Relaxed structures: Pm-3m TiRu(110) on Fm-3m NaF(100)

3 cells of TiRu(110) on 4 of NaF(100), with [1-10] along [001]; the film is strained by +4.9% and −1.1% in the plane and −1.9% along its normal. The learned potential PET-MAD placed the film on the substrate, for up to three pairs of terminations. DFT then relaxed up to 6 Å on each side of the interface, with the rest of the substrate held and the rest of the film rigid, and the same atoms of each slab alone.

The interface (32 F, 32 Na, 18 Ru and 18 Ti atoms), relaxed in r2SCAN+rVV10:
100
Lattice="3.2144 3.2144 0 -6.4288 6.4288 0 0 0 43.2" pbc="T T F"
F -3.212 3.213 6.852
F 0.002 3.213 6.852
Na -1.607 4.819 6.888
Na 1.608 4.819 6.888
F -6.427 6.427 6.852
F -3.212 6.427 6.852
Na -4.821 8.033 6.888
Na -1.607 8.033 6.888
F -1.6 1.611 9.168
Na -3.209 3.217 9.162
Na 0.006 3.217 9.162
F -4.814 4.825 9.168
F -1.6 4.825 9.168
Na -6.423 6.432 9.162
Na -3.209 6.432 9.162
F -4.814 8.04 9.168
F 0 0 11.456
Na -1.607 1.607 11.456
Na 1.607 1.607 11.456
F -3.214 3.214 11.456
F 0 3.214 11.456
Na -4.822 4.822 11.456
Na -1.607 4.822 11.456
F -3.214 6.429 11.456
Na 0 0 13.729
F -1.607 1.607 13.729
F 1.607 1.607 13.729
Na -3.214 3.214 13.729
Na 0 3.214 13.729
F -4.822 4.822 13.729
F -1.607 4.822 13.729
Na -3.214 6.429 13.729
F 0 0 16.002
Na -1.607 1.607 16.002
Na 1.607 1.607 16.002
F -3.214 3.214 16.002
F 0 3.214 16.002
Na -4.822 4.822 16.002
Na -1.607 4.822 16.002
F -3.214 6.429 16.002
Na 0.001 0 18.276
F -1.61 1.611 18.303
F 1.608 1.608 18.265
Na -3.214 3.215 18.3
Na 0 3.216 18.299
F -4.818 4.819 18.303
F -1.607 4.822 18.284
Na -3.213 6.429 18.299
F 0.001 0.001 20.546
Na 1.609 1.608 20.524
Na -1.606 1.609 20.599
F -3.213 3.215 20.623
F 0.002 3.215 20.612
Na -4.819 4.822 20.602
Na -1.606 4.822 20.56
F -3.213 6.43 20.612
F -1.603 4.82 22.704
F -4.819 8.037 22.67
Na -6.423 6.426 22.815
Na -3.217 3.218 22.98
Na 0.025 3.195 23.075
Na -3.231 6.452 23.074
F -1.466 1.476 23.442
F -4.942 4.952 23.423
Ti -1.114 1.119 25.614
Ti -5.294 5.3 25.616
Ru -4.795 8.047 25.85
Ti -3.197 3.217 26.032
Ru -0.556 3.803 25.994
Ru -2.61 5.857 25.991
Ti 0.574 2.66 27.83
Ti -3.752 6.986 27.829
Ru -2.105 2.127 27.947
Ru -4.285 4.307 27.946
Ru -6.41 6.431 27.859
Ti -1.588 4.825 27.983
Ti -1.04 1.061 30.005
Ti -5.351 5.372 30.005
Ru -4.803 8.038 30.032
Ti -3.195 3.217 30.061
Ru -0.508 3.744 30.054
Ru -2.669 5.904 30.054
Ru -2.123 2.145 32.123
Ru -4.266 4.288 32.123
Ru -6.409 6.431 32.123
Ti 0.554 2.682 32.151
Ti -1.589 4.825 32.151
Ti -3.732 6.968 32.151
Ti -1.05 1.073 34.329
Ti -3.193 3.216 34.329
Ru -0.514 3.753 34.266
Ti -5.336 5.359 34.329
Ru -2.657 5.896 34.266
Ru -4.8 8.039 34.266
Ru -2.119 2.145 36.23
Ru -4.262 4.288 36.23
Ru -6.405 6.431 36.23
Ti 0.562 2.681 36.389
Ti -1.581 4.824 36.389
Ti -3.724 6.967 36.389

The strained slab of Pm-3m TiRu(110) alone (18 Ru and 18 Ti atoms), relaxed in r2SCAN+rVV10:
36
Lattice="3.2144 3.2144 0 -6.4288 6.4288 0 0 0 24" pbc="T T F"
Ti -1.047 1.069 6.718
Ti -3.192 3.21 6.718
Ti -5.334 5.355 6.718
Ru -0.511 3.749 6.836
Ru -2.654 5.893 6.836
Ru -4.796 8.037 6.836
Ru -2.117 2.143 8.816
Ti 0.56 2.677 8.786
Ru -4.26 4.285 8.816
Ti -1.584 4.819 8.786
Ru -6.403 6.429 8.816
Ti -3.726 6.963 8.786
Ti -1.047 1.07 10.935
Ti -3.19 3.213 10.935
Ru -0.511 3.749 10.948
Ti -5.333 5.356 10.935
Ru -2.654 5.892 10.949
Ru -4.796 8.036 10.948
Ru -2.118 2.141 13.028
Ru -4.261 4.284 13.028
Ru -6.403 6.427 13.028
Ti 0.559 2.678 13.056
Ti -1.584 4.821 13.056
Ti -3.726 6.964 13.056
Ti -1.044 1.07 15.233
Ti -3.187 3.213 15.233
Ru -0.509 3.749 15.17
Ti -5.33 5.356 15.233
Ru -2.652 5.893 15.17
Ru -4.795 8.035 15.17
Ru -2.113 2.142 17.134
Ru -4.256 4.285 17.134
Ru -6.399 6.428 17.134
Ti 0.568 2.678 17.293
Ti -1.575 4.821 17.293
Ti -3.718 6.964 17.293
